Relaxed crystal structures

Ca3HgTe3Se (Pm-3m), relaxed in r2SCAN+rVV10:
{"group": "Pm-3m", "cell": {"a": 6.197}, "sites": [["Hg", "1a", 0, 0, 0], ["Ca", "3c", 0, 0.5, 0.5], ["Te", "3d", 0.5, 0, 0], ["Se", "1b", 0.5, 0.5, 0.5]]}

Ba2TeS (R-3m), relaxed in r2SCAN+rVV10:
{"group": "R-3m", "cell": {"a": 4.724, "c": 23.318}, "sites": [["Te", "3a", 0, 0, 0], ["S", "3b", 0, 0, 0.5], ["Ba", "6c", 0, 0, 0.2423]]}

BaCaTe2 (P-3m1), relaxed in r2SCAN+rVV10:
{"group": "P-3m1", "cell": {"a": 4.716, "c": 23.262}, "sites": [["Ba", "1a", 0, 0, 0], ["Te", "2d", "1/3", "2/3", 0.0913], ["Ba", "2d", "2/3", "1/3", 0.1827], ["Te", "2c", 0, 0, 0.2743], ["Ca", "2d", "1/3", "2/3", 0.349], ["Te", "2d", "2/3", "1/3", 0.4245], ["Ca", "1b", 0, 0, 0.5]]}

BaCaTe2 (Fd-3m), relaxed in r2SCAN+rVV10:
{"group": "Fd-3m", "origin": 2, "cell": {"a": 13.364}, "sites": [["Ca", "16c", 0, 0, 0], ["Ba", "16d", 0.5, 0.5, 0.5], ["Te", "32e", 0.2415, 0.2415, 0.2415]]}

BaCaTe2 (P63/mmc), relaxed in r2SCAN+rVV10:
{"group": "P6_3/mmc", "cell": {"a": 4.653, "c": 15.819}, "sites": [["Ca", "2a", 0, 0, 0], ["Ba", "2d", "1/3", "2/3", 0.75], ["Te", "4f", "1/3", "2/3", 0.1113]]}

Ba3Ca5Te8 (R-3m), relaxed in r2SCAN+rVV10:
{"group": "R-3m", "cell": {"a": 9.335, "c": 22.935}, "sites": [["Ca", "3a", 0, 0, 0], ["Ca", "3b", 0, 0, 0.5], ["Ca", "9d", 0.5, 0, 0.5], ["Ba", "9e", 0.5, 0, 0], ["Te", "6c", 0, 0, 0.2413], ["Te", "18h", 0.1609, 0.8391, 0.0891]]}

Ba5Ca3Te8 (R-3m), relaxed in r2SCAN+rVV10:
{"group": "R-3m", "cell": {"a": 9.577, "c": 23.493}, "sites": [["Ba", "3a", 0, 0, 0], ["Ba", "3b", 0, 0, 0.5], ["Ca", "9d", 0.5, 0, 0.5], ["Ba", "9e", 0.5, 0, 0], ["Te", "6c", 0, 0, 0.2418], ["Te", "18h", 0.1609, 0.8391, 0.0891]]}
